Relaxed surfaces of Ti5VC6 (C2/m)

Miller indices refer to the conventional cell with roughly a = 5.3 Å, b = 9.1 Å, c = 5.3 Å, beta = 109.5°. A slab's termination, or an adsorbate's site, needn't be the most stable one. Unless it was free, the lattice is the bulk crystal's, which may come from another functional.

A (131) slab (24 C, 20 Ti and 4 V atoms), relaxed in r2SCAN:
48
Lattice="6.7894 0 0 -2.7169 8.1474 0 0 0 21.1991" pbc="T T F"
C 1.358 2.717 7.317
C -0.044 6.776 7.344
Ti 2.03 0.666 7.445
C 4.074 1.356 7.369
Ti 6.105 2.036 7.443
Ti 3.398 3.407 7.446
C -1.372 4.115 7.351
C 2.759 5.449 7.351
Ti 2.046 7.463 7.45
C 4.077 8.107 7.354
Ti 0.664 4.762 7.455
V 4.748 6.11 7.559
Ti -0.003 0.015 9.545
C 2.064 0.691 9.513
V 4.065 1.361 9.54
C 6.082 2.03 9.513
Ti 1.356 2.717 9.539
C 3.398 3.366 9.518
Ti 5.434 4.061 9.548
C 0.679 4.752 9.545
C 4.751 6.11 9.494
C 2.025 7.495 9.517
Ti 2.7 5.424 9.552
Ti 0.01 6.794 9.55
Ti 2.049 0.687 11.647
Ti 2.022 7.465 11.649
C 6.787 0.002 11.705
C 4.07 1.36 11.654
Ti 6.104 2.051 11.651
C 1.351 2.746 11.681
Ti 3.393 3.395 11.66
C -1.333 4.082 11.686
V 0.683 4.751 11.66
C 2.685 5.421 11.686
Ti 4.751 6.097 11.654
C 0.007 6.764 11.682
V 0 0.002 13.641
Ti 4.084 1.35 13.744
Ti -0.015 6.796 13.749
C 1.99 0.662 13.848
C 6.12 1.996 13.848
Ti 1.351 2.704 13.753
Ti -1.357 4.076 13.756
C 0.675 4.756 13.83
Ti 2.718 5.446 13.755
C -2.045 6.152 13.845
C 3.391 3.395 13.882
C 2.076 7.484 13.855

A (131) slab with H added as an adsorbate (24 C, 1 H, 20 Ti and 4 V atoms), relaxed in r2SCAN with the first 24 atoms held:
49
Lattice="6.7894 0 0 -2.7169 8.1474 0 0 0 21.1991" pbc="T T F"
C 4.074 1.356 6.119
C 1.358 2.717 6.067
C -1.372 4.115 6.101
C 2.759 5.449 6.101
C -0.044 6.776 6.094
C 4.077 8.107 6.104
Ti 2.03 0.666 6.195
Ti 6.105 2.036 6.193
Ti 3.398 3.407 6.196
Ti 0.664 4.762 6.205
Ti 2.046 7.463 6.2
V 4.748 6.11 6.309
C 4.751 6.11 8.244
Ti -0.003 0.015 8.295
C 2.064 0.691 8.263
V 4.065 1.361 8.29
C 6.082 2.03 8.263
Ti 1.356 2.717 8.289
C 3.398 3.366 8.268
Ti 5.434 4.061 8.298
C 0.679 4.752 8.295
Ti 2.7 5.424 8.302
Ti 0.01 6.794 8.3
C 2.025 7.495 8.267
Ti 2.052 0.693 10.388
C 4.073 1.357 10.419
Ti -0.685 2.054 10.399
C 1.352 2.749 10.426
Ti 3.396 3.393 10.395
C -1.331 4.082 10.434
V 0.682 4.743 10.396
C 2.688 5.425 10.445
Ti 4.748 6.093 10.398
C 0.009 6.765 10.437
Ti 2.02 7.464 10.408
C 0.002 0.006 10.464
V 0.065 0.034 12.384
Ti 4.077 1.392 12.482
Ti 1.348 2.717 12.497
Ti -1.348 4.075 12.5
Ti 2.728 5.407 12.49
Ti -0.048 6.775 12.487
C 1.978 0.666 12.598
C -0.661 2.008 12.598
C 3.393 3.397 12.634
C 0.674 4.748 12.587
C -2.03 6.148 12.592
C 2.074 7.485 12.675
H 1.903 7.32 13.77

A (131) slab with N added as an adsorbate (24 C, 1 N, 20 Ti and 4 V atoms), relaxed in r2SCAN with the first 24 atoms held:
49
Lattice="6.7894 0 0 -2.7169 8.1474 0 0 0 21.1991" pbc="T T F"
C 4.074 1.356 6.119
C 1.358 2.717 6.067
C -1.372 4.115 6.101
C 2.759 5.449 6.101
C -0.044 6.776 6.094
C 4.077 8.107 6.104
Ti 2.03 0.666 6.195
Ti 6.105 2.036 6.193
Ti 3.398 3.407 6.196
Ti 0.664 4.762 6.205
Ti 2.046 7.463 6.2
V 4.748 6.11 6.309
C 4.751 6.11 8.244
Ti -0.003 0.015 8.295
C 2.064 0.691 8.263
V 4.065 1.361 8.29
C 6.082 2.03 8.263
Ti 1.356 2.717 8.289
C 3.398 3.366 8.268
Ti 5.434 4.061 8.298
C 0.679 4.752 8.295
Ti 2.7 5.424 8.302
Ti 0.01 6.794 8.3
C 2.025 7.495 8.267
C 6.78 0.005 10.449
Ti 2.047 0.689 10.396
C 4.072 1.361 10.401
Ti 6.098 2.047 10.397
C 1.363 2.725 10.444
Ti 3.4 3.394 10.418
C -1.35 4.072 10.447
C 2.705 5.43 10.445
Ti 4.748 6.1 10.41
C -0.004 6.787 10.448
Ti 2.025 7.472 10.396
V 0.685 4.75 10.484
V 6.762 0.017 12.382
C 0.682 4.755 12.394
Ti 4.089 1.344 12.488
Ti 1.365 2.647 12.536
Ti 5.391 4.05 12.537
Ti 2.771 5.479 12.532
Ti -0.046 6.849 12.532
C 1.999 0.664 12.605
C 6.121 1.969 12.588
C 3.422 3.391 12.629
C 4.717 6.162 12.585
C 2.089 7.502 12.592
N 0.6 4.751 13.663

A (131) slab with N added as an adsorbate (24 C, 1 N, 20 Ti and 4 V atoms), relaxed in r2SCAN with the first 24 atoms held:
49
Lattice="6.7894 0 0 -2.7169 8.1474 0 0 0 21.1991" pbc="T T F"
C 4.074 1.356 6.119
C 1.358 2.717 6.067
C -1.372 4.115 6.101
C 2.759 5.449 6.101
C -0.044 6.776 6.094
C 4.077 8.107 6.104
Ti 2.03 0.666 6.195
Ti 6.105 2.036 6.193
Ti 3.398 3.407 6.196
Ti 0.664 4.762 6.205
Ti 2.046 7.463 6.2
V 4.748 6.11 6.309
C 4.751 6.11 8.244
Ti -0.003 0.015 8.295
C 2.064 0.691 8.263
V 4.065 1.361 8.29
C 6.082 2.03 8.263
Ti 1.356 2.717 8.289
C 3.398 3.366 8.268
Ti 5.434 4.061 8.298
C 0.679 4.752 8.295
Ti 2.7 5.424 8.302
Ti 0.01 6.794 8.3
C 2.025 7.495 8.267
Ti 2.056 0.681 10.384
C 4.059 1.361 10.402
Ti 6.102 2.053 10.4
C 1.348 2.738 10.443
Ti 3.39 3.391 10.408
C -1.337 4.083 10.431
V 0.683 4.763 10.389
C 2.683 5.417 10.422
Ti -2.033 6.094 10.399
C 0.004 6.767 10.442
Ti 2.013 7.47 10.401
C 6.786 0.002 10.45
V 3.976 8.113 12.376
Ti 4.128 1.394 12.537
Ti 1.322 2.789 12.498
Ti 5.418 4.083 12.5
Ti 2.739 5.436 12.489
Ti 0 6.714 12.538
C 6.115 1.994 12.609
C 3.4 3.403 12.614
C 0.671 4.752 12.609
C 4.744 6.126 12.59
C 2.151 7.449 12.568
C 1.91 0.639 12.849
N 2.757 0.378 13.759

A (10-1) slab (24 C, 20 Ti and 4 V atoms), relaxed in r2SCAN:
48
Lattice="6.0728 0 0 0 9.108 0 0 0 21.1954" pbc="T T F"
C 3.043 0 7.323
C 0.031 3.068 7.346
C 3.006 3.073 7.348
C 0.031 6.04 7.346
C 3.006 6.035 7.348
C 6.068 0 7.366
Ti 1.516 1.533 7.443
Ti 4.557 1.521 7.44
Ti 1.516 7.575 7.443
Ti 4.557 7.587 7.44
Ti 4.553 4.554 7.461
V 1.521 4.554 7.555
V 0.007 0 9.538
Ti 3.035 0 9.529
C 1.498 1.494 9.512
C 4.574 1.501 9.509
Ti 3.047 3.022 9.549
Ti 6.063 3.032 9.546
C 1.52 4.554 9.493
Ti 3.047 6.086 9.549
Ti 6.063 6.076 9.546
C 1.498 7.614 9.512
C 4.574 7.607 9.509
C 4.553 4.554 9.55
C 0.003 0 11.645
Ti 1.51 1.532 11.647
Ti 4.566 1.522 11.649
Ti 1.51 7.576 11.647
Ti 4.566 7.586 11.649
C 3.036 0 11.703
C 3.058 3.06 11.683
C 6.055 3.053 11.686
Ti 1.521 4.554 11.666
V 4.549 4.554 11.657
C 3.058 6.048 11.683
C 6.055 6.055 11.686
V 3.035 0 13.641
Ti 0.003 0 13.734
C 1.551 1.481 13.847
C 4.526 1.486 13.849
Ti 3.04 3.021 13.752
Ti 6.072 3.033 13.755
C 4.561 4.554 13.829
Ti 3.04 6.087 13.752
Ti 6.072 6.075 13.755
C 1.551 7.627 13.847
C 4.526 7.622 13.849
C 1.513 4.554 13.873

A (10-1) slab with H added as an adsorbate (24 C, 1 H, 20 Ti and 4 V atoms), relaxed in r2SCAN with the first 24 atoms held:
49
Lattice="6.0728 0 0 0 9.108 0 0 0 21.1954" pbc="T T F"
C 3.043 0 6.073
C 6.068 0 6.116
C 0.031 3.068 6.096
C 3.006 3.073 6.098
C 0.031 6.04 6.096
C 3.006 6.035 6.098
Ti 1.516 1.533 6.193
Ti 4.557 1.521 6.19
Ti 4.553 4.554 6.211
Ti 1.516 7.575 6.193
Ti 4.557 7.587 6.19
V 1.521 4.554 6.305
C 1.52 4.554 8.243
V 0.007 0 8.288
Ti 3.035 0 8.279
C 1.498 1.494 8.262
C 4.574 1.501 8.259
Ti 3.047 3.022 8.299
Ti 6.063 3.032 8.296
C 4.553 4.554 8.3
Ti 3.047 6.086 8.299
Ti 6.063 6.076 8.296
C 1.498 7.614 8.262
C 4.574 7.607 8.259
Ti 1.509 1.537 10.393
Ti 4.567 1.532 10.381
C 3.061 3.064 10.427
C 6.053 3.055 10.431
V 4.548 4.535 10.385
Ti 1.52 4.551 10.404
C 3.053 6.054 10.438
C 6.059 6.058 10.438
Ti 1.51 7.574 10.403
Ti 4.567 7.588 10.395
C 0.008 9.106 10.403
C 3.039 0.005 10.457
V 3.084 0.056 12.381
Ti 6.053 0.026 12.467
Ti 0.004 3.035 12.5
Ti 3.033 3.032 12.494
Ti 6.044 6.044 12.486
Ti 3.064 6.059 12.481
C 1.554 1.499 12.596
C 4.52 1.485 12.608
C 1.513 4.547 12.623
C 4.56 4.557 12.585
C 4.529 7.629 12.593
C 1.547 7.63 12.665
H 1.493 7.367 13.754

A (10-1) slab with N added as an adsorbate (24 C, 1 N, 20 Ti and 4 V atoms), relaxed in r2SCAN with the first 24 atoms held:
49
Lattice="6.0728 0 0 0 9.108 0 0 0 21.1954" pbc="T T F"
C 3.043 0 6.073
C 6.068 0 6.116
C 0.031 3.068 6.096
C 3.006 3.073 6.098
C 0.031 6.04 6.096
C 3.006 6.035 6.098
Ti 1.516 1.533 6.193
Ti 4.557 1.521 6.19
Ti 4.553 4.554 6.211
Ti 1.516 7.575 6.193
Ti 4.557 7.587 6.19
V 1.521 4.554 6.305
C 1.52 4.554 8.243
V 0.007 0 8.288
Ti 3.035 0 8.279
C 1.498 1.494 8.262
C 4.574 1.501 8.259
Ti 3.047 3.022 8.299
Ti 6.063 3.032 8.296
C 4.553 4.554 8.3
Ti 3.047 6.086 8.299
Ti 6.063 6.076 8.296
C 1.498 7.614 8.262
C 4.574 7.607 8.259
Ti 4.561 1.513 10.327
C 3.04 0.004 10.436
C 6.072 0.007 10.412
Ti 1.506 1.539 10.41
V 4.564 4.531 10.424
Ti 1.524 4.565 10.392
C 3.055 6.055 10.428
C 6.059 6.058 10.432
Ti 1.508 7.578 10.375
Ti 4.565 7.593 10.392
C 6.046 3.049 10.451
C 3.067 3.057 10.456
V 2.972 9.042 12.385
Ti 0.076 3.118 12.547
Ti 3.014 3.104 12.518
C 4.565 4.593 12.546
Ti 3.053 6.101 12.483
Ti 6.068 6.099 12.49
Ti 0.066 9.073 12.498
C 1.576 1.474 12.58
C 1.54 4.539 12.649
C 1.53 7.632 12.598
C 4.528 7.604 12.598
C 4.301 1.245 13.155
N 5.028 1.933 13.863

A (10-1) slab with N added as an adsorbate (24 C, 1 N, 20 Ti and 4 V atoms), relaxed in r2SCAN with the first 24 atoms held:
49
Lattice="6.0728 0 0 0 9.108 0 0 0 21.1954" pbc="T T F"
C 3.043 0 6.073
C 6.068 0 6.116
C 0.031 3.068 6.096
C 3.006 3.073 6.098
C 0.031 6.04 6.096
C 3.006 6.035 6.098
Ti 1.516 1.533 6.193
Ti 4.557 1.521 6.19
Ti 4.553 4.554 6.211
Ti 1.516 7.575 6.193
Ti 4.557 7.587 6.19
V 1.521 4.554 6.305
C 1.52 4.554 8.243
V 0.007 0 8.288
Ti 3.035 0 8.279
C 1.498 1.494 8.262
C 4.574 1.501 8.259
Ti 3.047 3.022 8.299
Ti 6.063 3.032 8.296
C 4.553 4.554 8.3
Ti 3.047 6.086 8.299
Ti 6.063 6.076 8.296
C 1.498 7.614 8.262
C 4.574 7.607 8.259
Ti 1.51 1.52 10.383
Ti 4.567 1.521 10.389
C 3.049 3.044 10.44
C 6.064 3.039 10.445
Ti 1.524 4.557 10.415
C 3.045 6.058 10.437
C 6.07 6.065 10.44
Ti 1.509 7.568 10.397
Ti 4.566 7.584 10.396
C 0.009 9.107 10.39
C 3.04 9.104 10.447
V 4.553 4.566 10.487
C 4.556 4.549 12.443
V 3.073 9.096 12.383
Ti 0 0.005 12.476
Ti 0.052 2.985 12.507
Ti 2.99 2.967 12.503
Ti 0.039 6.112 12.54
Ti 3.016 6.122 12.533
C 1.537 1.51 12.583
C 4.525 1.487 12.605
C 1.521 4.561 12.606
C 1.549 7.632 12.607
C 4.514 7.693 12.574
N 4.588 4.93 13.662

A (10-1) slab with N added as an adsorbate (24 C, 1 N, 20 Ti and 4 V atoms), relaxed in r2SCAN with the first 24 atoms held:
49
Lattice="6.0728 0 0 0 9.108 0 0 0 21.1954" pbc="T T F"
C 3.043 0 6.073
C 6.068 0 6.116
C 0.031 3.068 6.096
C 3.006 3.073 6.098
C 0.031 6.04 6.096
C 3.006 6.035 6.098
Ti 1.516 1.533 6.193
Ti 4.557 1.521 6.19
Ti 4.553 4.554 6.211
Ti 1.516 7.575 6.193
Ti 4.557 7.587 6.19
V 1.521 4.554 6.305
C 1.52 4.554 8.243
V 0.007 0 8.288
Ti 3.035 0 8.279
C 1.498 1.494 8.262
C 4.574 1.501 8.259
Ti 3.047 3.022 8.299
Ti 6.063 3.032 8.296
C 4.553 4.554 8.3
Ti 3.047 6.086 8.299
Ti 6.063 6.076 8.296
C 1.498 7.614 8.262
C 4.574 7.607 8.259
Ti 1.512 7.585 10.325
Ti 1.509 1.526 10.391
Ti 4.566 1.527 10.376
C 3.058 3.057 10.425
C 6.052 3.053 10.429
V 4.552 4.546 10.377
Ti 1.513 4.562 10.418
C 6.063 6.061 10.448
Ti 4.567 7.58 10.412
C 0.008 9.102 10.412
C 3.03 9.106 10.437
C 3.047 6.052 10.452
V 3.104 0.076 12.385
Ti 6.007 0.042 12.498
Ti 0.002 3.016 12.494
Ti 3.026 3.014 12.486
Ti 3.068 5.998 12.514
Ti 5.994 5.983 12.545
C 1.55 1.502 12.599
C 4.545 1.481 12.597
C 1.511 4.524 12.596
C 4.538 4.564 12.623
C 4.496 7.636 12.58
C 1.773 7.87 13.161
N 1.027 7.202 13.861
